Relaxed structures from a DFT study of a C vacancy near the interface of SiO2 on the polar faces of 4H-SiC

They can include metastable forms and reference structures, such as a clean host or a free molecule. Learned potentials proposed many of the starting structures, and made any amorphous part.

A periodic cell (C181H16O126Si240, charge +2), relaxed in HSE06:
563
Lattice="10.6704 11.089 0 -11.524 11.089 0 -0.8096 0.6209 25.9901" pbc="T T T"
C 4.031 4.676 0.531
C 3.62 15.715 0.51
C -6.603 12.736 0.646
C 4.505 12.71 0.644
C 2.732 18.704 0.632
C -4.948 6.856 0.703
C 6.084 6.871 0.692
C -2.82 9.024 0.701
C 8.252 9.027 0.693
C -3.572 12.135 0.739
C 7.536 12.141 0.72
C 0.525 16.378 0.723
C 1.881 2.38 0.771
C -1.071 3.065 0.799
C 1.006 5.332 0.772
C -1.899 6.073 0.8
C 0.228 8.262 0.806
C -5.797 9.815 0.782
C 5.258 9.781 0.776
C 2.332 10.492 0.753
C -8.787 10.553 0.765
C -0.682 11.192 0.771
C 10.415 11.199 0.767
C 1.461 13.441 0.753
C -1.521 14.136 0.796
C -4.509 14.981 0.781
C 6.602 14.979 0.778
C -2.368 17.159 0.798
C -0.256 19.372 0.805
O 3.162 7.578 0.956
Si 3.196 13.982 1.236
Si 2.311 16.935 1.179
Si 2.748 5.797 1.321
Si -3.25 7.318 1.346
Si -6.231 8.081 1.335
Si -4.069 10.323 1.279
Si 7.023 10.322 1.27
Si -7.913 13.975 1.261
Si -5.796 16.211 1.314
Si 5.298 16.215 1.299
Si 0.614 3.575 1.414
Si -2.364 4.323 1.39
Si 4.896 8.087 1.409
Si 1.879 8.82 1.42
Si -1.115 9.493 1.383
Si -7.071 11.039 1.365
Si 4.031 11.044 1.37
Si -10.072 11.74 1.39
Si 1.022 11.729 1.384
Si -4.938 13.261 1.361
Si 6.168 13.266 1.352
Si 0.174 14.654 1.387
Si -2.797 15.407 1.395
Si -0.669 17.668 1.439
Si -3.688 18.416 1.351
Si 1.459 19.898 1.35
Si -1.55 20.584 1.378
Si -0.233 6.579 1.474
Si -1.904 12.452 1.508
Si 9.205 12.453 1.502
C 2.315 16.925 3.124
C 2.753 5.834 3.19
C -3.224 7.313 3.227
C -6.226 8.067 3.215
C 4.868 8.065 3.245
C -4.067 10.307 3.192
C 7.023 10.31 3.183
C -7.067 11.033 3.24
C 4.029 11.029 3.24
C -4.937 13.237 3.24
C 6.163 13.237 3.232
C -7.91 13.984 3.175
C 3.189 13.979 3.158
C -5.803 16.199 3.203
C 5.294 16.196 3.194
C -3.664 18.405 3.227
C 1.471 19.888 3.233
C 0.618 3.608 3.279
C -2.364 4.358 3.259
C -0.222 6.569 3.311
C 1.906 8.793 3.26
C -1.098 9.511 3.258
C 1.041 11.743 3.256
C -10.062 11.752 3.264
C -1.927 12.47 3.336
C 9.17 12.476 3.331
C 0.189 14.688 3.26
C -2.796 15.442 3.262
C -0.658 17.655 3.288
C -1.535 20.606 3.255
Si -4.513 8.566 3.836
Si 4.877 14.474 3.844
Si 1.909 15.21 3.823
Si 4.013 17.426 3.825
Si 0.204 1.887 3.931
Si 2.335 4.101 3.864
Si -0.662 4.837 3.909
Si -3.668 5.592 3.856
Si 4.458 6.329 3.87
Si 1.483 7.064 3.898
Si -1.528 7.8 3.901
Si 6.598 8.574 3.852
Si -7.497 9.301 3.867
Si 3.605 9.315 3.897
Si 0.605 10.027 3.899
Si -2.379 10.745 3.903
Si 8.721 10.749 3.899
Si -5.359 11.511 3.866
Si 5.741 11.52 3.866
Si -8.345 12.256 3.866
Si 2.753 12.268 3.862
Si -0.221 12.979 3.923
Si -3.231 13.717 3.896
Si 7.867 13.721 3.892
Si -6.217 14.467 3.858
Si -1.083 15.926 3.893
Si -4.087 16.678 3.863
Si 1.063 18.155 3.853
Si -1.948 18.888 3.888
Si 0.185 21.108 3.883
C -3.66 5.593 5.742
C 4.453 6.34 5.749
C -4.511 8.561 5.731
C 6.586 8.564 5.738
C -6.215 14.467 5.748
C 4.882 14.466 5.739
C 1.913 15.21 5.729
C -4.086 16.682 5.746
C 4.021 17.429 5.723
C 1.061 18.158 5.743
C 0.196 1.894 5.797
C 2.34 4.119 5.753
C -0.658 4.846 5.777
C 1.49 7.07 5.769
C -1.517 7.804 5.774
C -7.495 9.301 5.756
C 3.604 9.302 5.772
C 0.618 10.024 5.78
C -2.376 10.749 5.777
C 8.717 10.752 5.774
C -5.358 11.502 5.753
C 5.738 11.503 5.751
C -8.344 12.258 5.761
C 2.754 12.257 5.757
C -0.228 12.98 5.791
C -3.231 13.717 5.769
C 7.866 13.719 5.767
C -1.085 15.933 5.766
C -1.946 18.892 5.765
C 0.188 21.115 5.772
Si 0.633 3.622 6.395
Si -2.377 4.358 6.378
Si 2.76 5.837 6.405
Si -0.225 6.574 6.386
Si -3.24 7.324 6.366
Si -6.217 8.063 6.37
Si 4.885 8.066 6.388
Si 1.903 8.797 6.408
Si -1.093 9.527 6.408
Si -4.086 10.272 6.398
Si 7.012 10.278 6.401
Si -7.063 11.02 6.394
Si 4.035 11.028 6.4
Si -10.046 11.752 6.408
Si 1.052 11.756 6.41
Si -1.948 12.479 6.387
Si 9.147 12.481 6.388
Si -4.94 13.22 6.383
Si 6.155 13.226 6.379
Si -7.912 13.972 6.401
Si 3.183 13.98 6.388
Si 0.212 14.714 6.381
Si -2.797 15.445 6.376
Si -5.793 16.193 6.375
Si 5.297 16.198 6.36
Si 2.332 16.93 6.382
Si -0.646 17.663 6.37
Si -3.661 18.413 6.368
Si 1.477 19.883 6.39
Si -1.518 20.617 6.4
C -2.369 4.356 8.249
C -3.238 7.331 8.236
C -2.795 15.444 8.247
C -5.799 16.198 8.248
C 5.297 16.2 8.238
C -0.641 17.669 8.241
C -3.665 18.42 8.236
C 0.642 3.626 8.263
C 2.758 5.839 8.29
C -0.214 6.58 8.252
C -6.213 8.062 8.26
C 4.885 8.063 8.271
C -9.192 8.795 8.275
C 1.906 8.796 8.286
C -1.087 9.533 8.283
C -4.085 10.277 8.284
C 7.012 10.279 8.285
C -7.064 11.019 8.285
C 4.033 11.021 8.287
C -10.047 11.757 8.291
C 1.052 11.757 8.291
C -1.948 12.477 8.254
C 9.147 12.478 8.255
C -4.945 13.212 8.259
C 6.152 13.214 8.256
C -7.911 13.971 8.29
C 3.185 13.973 8.28
C 0.217 14.715 8.253
C 2.33 16.929 8.274
C -1.516 20.623 8.278
Si -1.938 6.113 8.829
Si -1.484 14.192 8.848
Si -4.532 14.943 8.839
Si 6.562 14.946 8.835
Si -2.362 17.202 8.825
Si -1.06 3.103 8.853
Si 1.05 5.343 8.921
Si -4.936 6.83 8.888
Si -7.91 7.564 8.915
Si 3.188 7.564 8.927
Si 0.195 8.299 8.909
Si -2.803 9.044 8.905
Si -5.79 9.781 8.922
Si 5.308 9.784 8.927
Si -8.766 10.52 8.917
Si 2.331 10.523 8.921
Si -11.763 11.264 8.909
Si -0.666 11.265 8.91
Si -3.65 12.004 8.917
Si 7.446 12.007 8.918
Si -6.642 12.736 8.945
Si 4.455 12.742 8.942
Si -9.616 13.486 8.931
Si 1.482 13.49 8.925
Si -7.49 15.693 8.927
Si 3.605 15.697 8.915
Si 0.625 16.434 8.909
Si -5.36 17.918 8.895
Si -0.23 19.388 8.9
Si -3.229 20.134 8.905
C -1.045 3.091 10.708
C -1.935 6.12 10.672
C -1.471 14.181 10.704
C -4.541 14.934 10.684
C 6.556 14.935 10.682
C -2.362 17.209 10.668
C 1.051 5.34 10.823
C -4.932 6.829 10.78
C -7.904 7.567 10.816
C 3.193 7.566 10.825
C 0.194 8.294 10.793
C -2.801 9.044 10.795
C -5.788 9.783 10.822
C 5.309 9.783 10.825
C -8.77 10.523 10.801
C 2.328 10.523 10.803
C -11.766 11.273 10.796
C -0.668 11.273 10.796
C -3.646 12.01 10.822
C 7.451 12.011 10.822
C -9.616 13.497 10.831
C 1.481 13.499 10.825
C -7.486 15.696 10.826
C 3.611 15.698 10.816
C 0.625 16.431 10.813
C -5.358 17.918 10.785
C -0.233 19.383 10.786
C -3.229 20.133 10.794
C -6.644 12.737 10.868
C 4.453 12.739 10.864
Si -2.366 4.353 11.092
Si -2.791 15.442 11.09
Si -5.326 5.092 11.385
Si -0.259 6.56 11.401
Si -3.216 7.298 11.388
Si -9.2 8.797 11.417
Si 1.896 8.799 11.422
Si -1.084 9.542 11.396
Si -4.077 10.278 11.438
Si 7.02 10.279 11.44
Si -10.053 11.762 11.408
Si 1.045 11.765 11.406
Si 6.178 13.253 11.45
Si -5.752 16.18 11.391
Si 2.338 16.932 11.45
Si -0.684 17.649 11.395
Si -3.641 18.387 11.388
Si -1.511 20.63 11.394
Si -1.511 1.424 11.454
Si 0.602 3.619 11.461
Si 2.764 5.841 11.459
Si -6.196 8.059 11.462
Si 4.902 8.059 11.467
Si -7.075 10.996 11.481
Si 4.023 10.998 11.48
Si -1.937 12.514 11.452
Si -4.918 13.251 11.452
Si -7.924 13.988 11.504
Si 3.174 13.992 11.496
Si 0.177 14.711 11.454
C -2.357 4.337 12.813
C -2.784 15.426 12.812
C -5.279 5.081 13.262
C -0.285 6.53 13.298
C -3.196 7.268 13.28
C -9.218 8.794 13.29
C 1.878 8.796 13.294
C -1.08 9.558 13.263
C -4.076 10.279 13.323
C 7.02 10.279 13.325
C -10.048 11.765 13.262
C 1.05 11.768 13.26
C -5.706 16.169 13.267
C -0.711 17.62 13.292
C -3.623 18.357 13.28
C -1.507 20.645 13.26
C -1.515 1.451 13.426
C 0.563 3.624 13.411
C 2.784 5.858 13.36
C -6.177 8.054 13.4
C 4.92 8.055 13.404
C -7.076 10.979 13.402
C 4.021 10.98 13.399
C -1.941 12.542 13.424
C -4.902 13.266 13.38
C 6.194 13.266 13.378
C 0.138 14.717 13.403
C 2.359 16.948 13.351
C -7.942 14.01 13.463
C 3.157 14.013 13.452
Si -0.905 4.791 13.844
Si -3.459 5.435 13.787
Si -1.501 7.814 13.844
Si -1.33 15.881 13.84
Si -3.884 16.524 13.789
Si -1.927 18.902 13.842
Si -2.742 2.88 13.87
Si -6.542 6.298 13.915
Si 4.556 6.297 13.92
Si 1.421 7.071 13.896
Si -10.479 10.043 13.88
Si 0.619 10.049 13.882
Si -2.367 10.776 13.924
Si 8.73 10.774 13.925
Si 2.737 12.24 13.949
Si -3.167 13.97 13.87
Si 0.995 18.159 13.891
Si 0.224 1.87 13.991
Si 2.245 4.196 14.045
Si -4.433 8.526 13.957
Si 6.665 8.526 13.958
Si -7.54 9.213 14.031
Si 3.557 9.216 14.031
Si -5.352 11.516 13.962
Si 5.743 11.519 13.964
Si -8.363 12.234 13.96
Si -0.203 12.966 13.984
Si -6.175 14.502 13.958
Si 4.923 14.505 13.955
Si 1.821 15.287 14.035
C -2.379 4.405 15.129
C -2.802 15.495 15.127
H 1.262 7.142 15.343
H 0.837 18.227 15.338
O -6.303 6.162 15.544
O 4.792 6.163 15.549
O -1.557 7.946 15.474
O -10.427 10.209 15.524
O 0.677 10.225 15.526
O -1.985 19.032 15.472
O -4.103 8.564 15.587
O 6.991 8.563 15.587
O -7.763 8.937 15.649
O -2.36 10.516 15.555
O 8.736 10.513 15.555
O -5.449 11.523 15.579
O 5.635 11.535 15.582
O -8.573 12.114 15.589
O 2.534 12.13 15.578
O 0.001 12.756 15.645
O -6.011 14.718 15.588
O 5.087 14.72 15.585
O 0.424 1.652 15.65
O 1.988 4.49 15.663
O 3.331 8.94 15.651
O 1.572 15.575 15.652
Si -2.609 9.006 16.118
Si -3.036 20.092 16.119
H -2.398 4.447 16.213
Si -9.997 11.627 16.212
Si 1.11 11.65 16.199
H -2.818 15.535 16.212
Si -6.338 16.003 16.513
Si 4.76 16.005 16.511
H -0.699 1.757 17.075
Si 2.403 5.142 17.094
O 2.443 6.757 17.099
Si -8.013 8.247 17.109
Si 3.073 8.254 17.109
Si -5.296 11.837 17.139
Si 5.788 11.854 17.141
H -1.12 12.854 17.093
Si 1.977 16.227 17.086
O 2.025 17.841 17.084
O -4.066 12.862 17.322
O 7.021 12.879 17.318
O -7.644 15.662 17.402
O 3.456 15.661 17.401
O -4.826 5.284 17.647
O -5.256 16.367 17.65
O -2.345 8.954 17.689
O -6.628 12.557 17.728
O 4.458 12.572 17.744
O -2.78 20.041 17.688
O -6.56 8.195 17.804
O 4.517 8.212 17.819
O -9.879 11.49 17.813
O 1.249 11.527 17.801
O -1.077 1.562 17.942
O -5.03 10.413 17.876
O 6.052 10.429 17.878
O -1.499 12.643 17.956
O -9.011 9.097 18.06
O 2.068 9.108 18.055
O 1.523 4.603 18.347
O 1.082 15.685 18.319
Si -2.913 13.253 18.38
Si 8.181 13.258 18.372
O -2.375 3.79 18.516
O -2.812 14.873 18.51
Si 5.573 9.089 18.65
O -2.14 6.492 18.718
Si -5.522 9.078 18.652
O -2.59 17.576 18.707
Si -2.706 7.997 18.929
Si -9.616 10.319 18.928
Si 1.487 10.351 18.905
Si -3.141 19.084 18.93
O -4.311 8.087 19.062
Si -6.968 13.302 19.125
Si 4.124 13.334 19.135
O -4.752 19.177 19.05
Si -5.225 5.058 19.24
Si -5.654 16.13 19.24
O -8.539 13.664 19.252
O 2.564 13.709 19.288
O -6.065 14.583 19.416
O 5.054 14.595 19.422
Si -2.408 5.084 19.483
Si -2.839 16.169 19.48
Si 1.899 3.684 19.636
O 0.063 10.081 19.615
Si 1.456 14.818 19.646
H -6.27 5.96 19.711
H -6.699 17.036 19.713
O -0.351 21.105 19.655
O -3.348 12.558 19.781
O 7.747 12.564 19.77
O -6.228 9.559 20.01
O 4.876 9.576 20.019
O -3.881 5.246 20.128
O -4.314 16.318 20.13
O 0.531 3.018 20.192
O -8.584 10.667 20.152
O 2.509 10.661 20.155
O 0.104 14.112 20.189
O -2.019 8.603 20.257
O -6.554 12.255 20.272
O 4.535 12.277 20.284
O -2.48 19.69 20.259
O -1.748 15.952 20.645
O -1.32 4.867 20.66
Si -7.04 10.775 20.666
Si 4.058 10.797 20.655
Si -1.008 9.745 20.759
Si -1.432 20.782 20.805
O 2.49 4.585 20.896
O 2.003 15.768 20.871
Si -0.523 3.601 21.281
O -1.853 10.992 21.321
O 9.255 10.988 21.299
Si -2.856 12.279 21.281
Si 8.252 12.255 21.26
Si -0.941 14.704 21.286
O 1.106 6.655 21.618
O -1.561 2.467 21.736
O -1.977 13.562 21.739
O 0.608 17.804 21.753
O -0.152 9.056 21.995
Si 1.677 5.203 22.14
O -0.681 20.117 22.078
O -6.594 10.721 22.228
O 4.466 10.72 22.237
O -4.173 12.05 22.218
O 6.925 12.01 22.187
Si 1.22 16.359 22.164
O 0.416 4.232 22.483
O -0.015 15.323 22.486
Si 0.3 7.651 22.574
Si -0.249 18.733 22.758
Si 5.623 11.558 23.047
Si -5.484 11.563 23.065
O -1.571 17.889 23.215
O -0.915 6.875 23.288
O 2.482 5.627 23.508
O 2.095 16.634 23.501
Si 2.336 8.453 23.816
O -6.298 12.718 23.838
O 4.858 12.732 23.826
O -2.131 4.502 24.134
O -2.727 15.564 24.129
O 0.694 19.008 24.053
O 3.851 8.166 24.199
O -7.572 14.802 24.219
O 3.545 14.758 24.224
O -1.304 2.044 24.332
O -6.03 5.957 24.332
O -7.179 8.15 24.277
O -4.436 8.24 24.301
O 6.611 8.261 24.287
O 2.107 9.927 24.272
O -8.714 10.098 24.349
O -2.404 10.377 24.348
O 8.673 10.4 24.341
O -4.951 10.667 24.293
O 6.121 10.656 24.287
O -0.038 11.289 24.345
O 2.299 12.489 24.347
O -1.798 13.133 24.332
O -6.514 17.087 24.327
O -11.111 11.215 24.35
O -8.911 12.642 24.372
Si -1.393 5.916 24.515
Si -1.952 16.976 24.48
Si 3.607 5.194 24.629
Si 3.217 16.261 24.608
Si -7.478 13.299 24.748
Si 3.667 13.271 24.749
Si -5.795 7.491 24.827
Si 5.273 7.517 24.813
Si -8.672 8.542 24.77
Si -3.809 9.678 24.836
Si 7.284 9.691 24.832
Si -9.608 11.294 24.913
Si 1.451 11.261 24.91
Si -1.511 11.645 24.9
Si 9.627 11.628 24.896
Si -2.254 3.139 25.062
Si -2.753 14.224 25.065
O 0.03 5.78 25.334
O 7.059 13.245 25.342
O -0.55 16.754 25.304
O -2.457 6.797 25.362
O -4.096 13.238 25.357
O -2.994 17.869 25.36
H 0.564 14.081 25.648
H 0.994 3.005 25.667
H -0.624 8.854 25.702
H -6.638 10.444 25.68
H 4.423 10.387 25.674
H -5.288 15.586 25.677
H 5.82 15.59 25.674
H -1.079 19.947 25.701
